Relaxed surfaces of Co2NbSn (Fm-3m)

Miller indices refer to the conventional cell with roughly a = 6.2 Å. A slab's termination, or an adsorbate's site, needn't be the most stable one. Unless it was free, the lattice is the bulk crystal's, which may come from another functional.

A (110) slab (10 Co, 5 Nb and 5 Sn atoms, net moment 11.5 μB), relaxed in r2SCAN:
20
Lattice="4.3563 0 0 0 6.1607 0 0 0 23.4926" pbc="T T F"
Sn 0 3.08 7.089
Nb 0 0 7.499
Co 2.178 1.507 7.561
Co 2.178 4.654 7.561
Nb 2.178 3.08 9.511
Sn 2.178 0 9.626
Co 0 1.561 9.551
Co 0 4.6 9.551
Nb 0 0 11.746
Co 2.178 1.557 11.746
Sn 0 3.08 11.746
Co 2.178 4.603 11.746
Sn 2.178 0 13.866
Co 0 1.561 13.942
Co 0 4.6 13.942
Nb 2.178 3.08 13.982
Co 2.178 1.507 15.931
Co 2.178 4.654 15.931
Nb 0 0 15.993
Sn 0 3.08 16.404

A (331) slab (32 Co, 16 Nb and 16 Sn atoms, net moment 36.6 μB), relaxed in r2SCAN:
64
Lattice="8.7126 0 0 2.1781 9.4943 0 0 0 26.0869" pbc="T T F"
Sn 4.355 2.927 7.49
Co 2.236 1.452 8.02
Co 6.472 1.456 8.026
Nb 4.357 0.036 8.24
Nb 2.176 9.459 8.277
Sn 2.167 6.433 8.51
Sn 6.539 6.471 8.546
Co 4.346 8.042 8.607
Co 8.723 8.046 8.607
Co 4.358 5.008 9.233
Co 8.707 5.048 9.311
Nb 2.159 3.564 9.39
Nb 6.551 3.568 9.396
Co 8.712 2.046 9.699
Co 4.357 1.933 9.983
Sn 2.161 0.514 10.326
Sn 6.551 0.515 10.329
Co 2.178 8.46 10.543
Co 6.53 8.482 10.586
Nb 4.361 6.969 10.878
Nb 8.706 6.97 10.889
Co 2.182 5.533 11.24
Co 6.531 5.52 11.275
Sn 4.358 3.995 11.6
Sn 8.711 3.958 11.591
Co 2.196 2.517 12.009
Co 6.517 2.52 12.014
Nb 4.357 0.982 12.402
Nb 8.711 0.999 12.352
Co 4.359 8.987 12.727
Co 8.711 9.004 12.738
Sn 2.176 7.501 13.035
Sn 6.537 7.49 13.052
Co 8.714 5.987 13.349
Co 4.354 6.004 13.36
Nb 2.177 4.515 13.684
Nb 6.536 4.498 13.735
Co 4.338 2.98 14.078
Co 8.73 2.977 14.072
Sn 2.176 1.502 14.487
Sn 6.536 1.539 14.495
Co 2.181 9.471 14.812
Co 6.531 9.458 14.847
Nb 4.352 8.022 15.209
Nb 8.719 8.021 15.198
Co 2.183 6.509 15.501
Co 6.535 6.531 15.544
Sn 4.374 4.982 15.761
Sn 8.696 4.981 15.758
Co 2.178 3.563 16.104
Co 6.535 3.45 16.388
Nb 4.375 1.933 16.697
Nb 8.696 1.929 16.691
Co 6.54 0.449 16.776
Co 2.177 0.489 16.854
Co 4.366 6.949 17.48
Co 8.702 6.945 17.48
Sn 2.173 8.52 17.541
Sn 6.545 8.558 17.577
Nb 2.177 5.461 17.847
Nb 6.536 5.532 17.81
Co 4.298 4.045 18.067
Co 8.775 4.04 18.06
Sn 2.179 2.57 18.597

A (211) slab (18 Co, 9 Nb and 9 Sn atoms, net moment 15.1 μB), relaxed in r2SCAN:
36
Lattice="4.3563 0 0 0 10.6707 0 0 0 24.8404" pbc="T T F"
Sn 2.178 8.985 7.357
Co 2.178 0.904 7.638
Nb 2.178 3.544 7.638
Co 2.178 6.392 7.664
Sn 0 5.378 8.407
Nb 0 0.004 8.552
Co 0 2.682 8.613
Co 0 8.086 8.701
Nb 2.178 7.102 9.815
Co 2.178 4.392 9.925
Sn 2.178 1.742 9.985
Co 2.178 9.764 9.96
Co 0 6.185 11.117
Co 0 0.86 11.185
Nb 0 3.574 11.162
Sn 0 8.873 11.151
Nb 2.178 0 12.42
Co 2.178 2.675 12.439
Sn 2.178 5.335 12.42
Co 2.178 7.995 12.402
Sn 0 1.798 13.689
Co 0 4.486 13.724
Nb 0 7.096 13.678
Co 0 9.81 13.655
Co 2.178 0.906 14.881
Co 2.178 6.278 14.916
Sn 2.178 8.928 14.856
Nb 2.178 3.569 15.025
Co 0 2.585 16.139
Co 0 7.989 16.227
Nb 0 10.667 16.289
Sn 0 5.292 16.434
Co 2.178 4.279 17.177
Nb 2.178 7.127 17.203
Co 2.178 9.767 17.203
Sn 2.178 1.685 17.483

A (531) slab (20 Co, 10 Nb and 10 Sn atoms, net moment 20.9 μB), relaxed in r2SCAN with the first 16 atoms held:
40
Lattice="7.5453 0 0 -1.2576 7.4398 0 0 0 24.9332" pbc="T T F"
Sn 1.258 6.59 10.514
Co 1.258 1.488 10.774
Nb 0 3.826 11.035
Co 6.288 6.164 11.295
Sn 6.288 1.063 11.555
Co 5.03 3.401 11.816
Nb 3.773 5.739 12.076
Co 3.773 0.638 12.336
Sn 2.515 2.976 12.597
Co 1.258 5.314 12.857
Nb 1.258 0.213 13.117
Co 0 2.551 13.378
Sn 6.288 4.889 13.638
Co 5.03 7.227 13.898
Nb 5.03 2.126 14.159
Co 3.773 4.464 14.419
Sn 4.979 0.748 7.474
Co 3.613 3.111 7.952
Nb 2.528 5.447 8.06
Sn 1.085 2.761 8.191
Co 2.455 0.447 8.333
Co 0.139 5.194 8.846
Nb 0.024 0.011 8.945
Sn 5.156 4.707 9.218
Co 6.259 2.29 9.281
Co 3.766 6.944 9.814
Nb 3.759 1.933 9.997
Co 2.525 4.249 10.253
Sn 2.467 6.747 14.6
Co 2.531 1.69 14.916
Nb 1.232 4.023 15.211
Co -0.022 6.369 15.511
Co 6.337 3.659 15.88
Sn -0.108 1.229 16.056
Nb 4.971 5.964 16.137
Co 4.897 0.767 16.224
Co 2.453 5.454 16.845
Sn 4.021 3.208 17.019
Nb 2.58 0.54 17.052
Co 1.507 2.847 17.219

A (210) slab (32 Co, 16 Nb and 16 Sn atoms, net moment 35.7 μB), relaxed in r2SCAN with the first 20 atoms held:
64
Lattice="7.5453 0 0 -2.5151 11.2479 0 0 0 25.8006" pbc="T T F"
Co 0 1.687 11.523
Co 1.258 4.499 11.523
Co 2.515 7.311 11.523
Co 3.773 10.123 11.523
Nb 5.03 1.125 12.212
Sn 6.288 3.937 12.212
Nb 0 6.749 12.212
Sn 1.258 9.561 12.212
Co 2.515 0.562 12.9
Co 3.773 3.374 12.9
Co 5.03 6.186 12.9
Co -1.258 8.998 12.9
Sn 0 0 13.589
Nb 1.258 2.812 13.589
Sn 2.515 5.624 13.589
Nb 3.773 8.436 13.589
Co 6.288 2.25 14.278
Co 0 5.062 14.278
Co 1.258 7.874 14.278
Co 2.515 10.685 14.278
Co 6.204 2.541 7.702
Co -0.278 4.927 7.704
Sn 4.697 4.66 7.809
Sn -0.081 10.151 8.03
Nb 3.816 1.742 8.24
Nb -1.257 7.235 8.235
Co 1.246 1.224 8.857
Co 2.46 3.809 8.888
Co 3.897 6.878 8.992
Co 5.019 9.433 8.976
Sn 6.293 0.449 9.202
Sn 1.359 6.24 9.191
Nb -0.014 3.383 9.508
Nb 2.531 8.987 9.465
Co 3.772 0.022 10.162
Co 4.974 2.819 10.172
Co 6.25 5.656 10.175
Co -0.002 8.419 10.163
Nb 3.745 5.062 10.79
Nb -1.28 10.708 10.805
Sn 2.5 2.236 10.896
Sn 5.053 7.882 10.945
Sn 3.788 1.701 14.905
Sn -1.281 7.303 14.855
Nb 5.053 4.476 14.995
Nb 0.028 10.123 15.01
Co 1.314 1.117 15.628
Co 2.516 3.915 15.638
Co 3.774 6.766 15.638
Co 5.068 9.529 15.625
Nb 6.302 0.554 16.293
Nb 1.242 6.198 16.336
Sn -0.005 3.488 16.598
Sn 2.413 8.944 16.61
Co -1.246 5.752 16.825
Co -0.124 8.307 16.809
Co 3.828 0.128 16.912
Co 5.042 2.713 16.944
Nb 2.471 2.195 17.56
Nb 5.03 7.95 17.566
Sn 3.854 5.033 17.771
Sn -0.924 10.524 17.992
Co 0.084 1.396 18.099
Co 4.051 10.258 18.097

A (531) slab (20 Co, 10 Nb and 10 Sn atoms, net moment 21.5 μB), relaxed in r2SCAN with the first 16 atoms held:
40
Lattice="7.5453 0 0 -1.2576 7.4398 0 0 0 24.9332" pbc="T T F"
Nb 3.773 5.739 10.514
Co 3.773 0.638 10.774
Sn 2.515 2.976 11.035
Co 1.258 5.314 11.295
Nb 1.258 0.213 11.555
Co 0 2.551 11.816
Sn 6.288 4.889 12.076
Co 5.03 7.227 12.336
Nb 5.03 2.126 12.597
Co 3.773 4.464 12.857
Sn 2.515 6.802 13.117
Co 2.515 1.701 13.378
Nb 1.258 4.039 13.638
Co 0 6.377 13.898
Sn 0 1.275 14.159
Co 6.288 3.614 14.419
Nb 7.475 0.037 7.596
Sn 5.038 4.606 7.744
Co 6.275 2.143 7.924
Co 3.933 7.04 8.332
Nb 3.819 1.942 8.537
Sn 1.304 6.577 8.72
Co 2.574 4.228 8.856
Co 1.255 1.556 9.158
Nb 0.03 3.88 9.36
Co 6.292 6.174 9.747
Sn 6.317 1.078 10.122
Co 5.037 3.421 10.264
Nb 5.052 5.953 14.709
Co 5.04 0.886 14.88
Sn 3.702 3.244 15.236
Co 2.522 5.575 15.353
Nb 2.51 0.374 15.797
Co 1.249 2.631 15.93
Co -1.227 7.387 16.344
Sn 0.175 5.069 16.469
Nb 6.256 2.346 16.637
Co 5.192 4.697 16.801
Co 3.863 1.811 17.274
Sn 3.799 6.995 17.284

A (221) slab (20 Co, 10 Nb and 10 Sn atoms, net moment 18 μB), relaxed in r2SCAN:
40
Lattice="4.3563 0 0 0 13.0689 0 0 0 25.0479" pbc="T T F"
Sn 0 2.735 7.809
Co 2.178 4.071 7.814
Nb 2.178 9.397 8.17
Co 2.178 1.381 8.546
Sn 2.178 6.516 8.632
Co 0 8.117 8.678
Nb 0 0.026 9.012
Co 2.178 11.718 9.434
Co 0 5.067 9.471
Nb 2.178 3.642 9.943
Sn 0 10.308 9.856
Co 0 2.139 10.511
Co 2.178 8.688 10.467
Nb 0 7.228 10.944
Sn 2.178 0.751 11.041
Co 2.178 5.84 11.445
Co 0 12.391 11.502
Sn 0 4.365 12.005
Nb 2.178 10.856 11.964
Co 0 9.456 12.426
Co 2.178 2.886 12.622
Sn 2.178 7.978 13.043
Nb 0 1.487 13.084
Co 2.178 13.021 13.546
Co 0 6.503 13.603
Sn 0 11.592 14.007
Nb 2.178 5.115 14.104
Co 2.178 10.204 14.537
Co 0 3.655 14.581
Nb 0 8.701 15.105
Sn 2.178 2.035 15.192
Co 0 0.625 15.614
Co 2.178 7.276 15.577
Nb 2.178 12.317 16.036
Co 2.178 4.226 16.37
Sn 0 5.827 16.416
Co 0 10.962 16.502
Nb 0 2.946 16.878
Co 0 8.272 17.234
Sn 2.178 9.608 17.239

A (210) slab (16 Co, 8 Nb and 8 Sn atoms, net moment 18.1 μB), relaxed in r2SCAN with the first 12 atoms held:
32
Lattice="6.1607 0 0 -3.0804 6.8879 0 0 0 25.1118" pbc="T T F"
Co -1.54 3.444 10.834
Co 1.54 3.444 10.834
Nb 0 1.378 11.523
Sn 3.08 1.378 11.523
Co -1.54 6.199 12.212
Co 1.54 6.199 12.212
Sn 0 4.133 12.9
Nb 3.08 4.133 12.9
Co 1.54 2.066 13.589
Co 4.621 2.066 13.589
Sn 0 0 14.278
Nb 3.08 0 14.278
Sn 0 6.784 7.292
Nb 3.08 6.842 7.58
Co -1.674 4.889 8.289
Co 1.674 4.889 8.289
Sn 0 2.813 8.528
Nb 3.08 2.748 8.757
Co 1.514 0.692 9.481
Co 4.646 0.692 9.481
Nb 0 5.49 10.133
Sn 3.08 5.52 10.264
Co -1.549 4.855 14.946
Co 1.549 4.855 14.946
Nb 0 2.776 15.654
Sn 3.08 2.683 15.761
Co 1.423 0.707 16.247
Co 4.737 0.707 16.247
Nb 3.08 5.478 16.917
Sn 0 5.809 17.283
Co -1.375 3.605 17.456
Co 1.375 3.605 17.456

A (331) slab (16 Co, 8 Nb and 8 Sn atoms, net moment 20 μB), relaxed in r2SCAN with the first 12 atoms held:
32
Lattice="4.3563 0 0 2.1781 9.4943 0 0 0 25.7336" pbc="T T F"
Nb 4.356 6.996 10.923
Co 2.178 5.497 11.277
Sn 4.356 3.998 11.63
Co 2.178 2.499 11.983
Nb 4.356 0.999 12.337
Co 4.356 8.995 12.69
Sn 2.178 7.496 13.043
Co 4.356 5.996 13.397
Nb 2.178 4.497 13.75
Co 4.356 2.998 14.103
Sn 2.178 1.499 14.457
Co 0 0 14.81
Sn 4.356 2.907 7.449
Co 2.178 1.474 8.027
Nb 4.356 0.047 8.208
Sn 2.178 6.49 8.578
Co 4.356 8.067 8.595
Co 4.356 4.989 9.237
Nb 2.178 3.572 9.392
Co 4.356 1.966 9.946
Sn 2.178 0.504 10.297
Co 2.178 8.485 10.57
Nb 4.356 8.03 15.187
Co 2.178 6.535 15.503
Sn 4.356 4.971 15.806
Co 2.178 3.439 16.349
Nb 4.356 1.952 16.578
Co 2.178 0.456 16.782
Co 4.356 7.003 17.429
Sn 2.178 8.6 17.605
Nb 2.178 5.591 17.778
Co 4.356 4.127 18.203
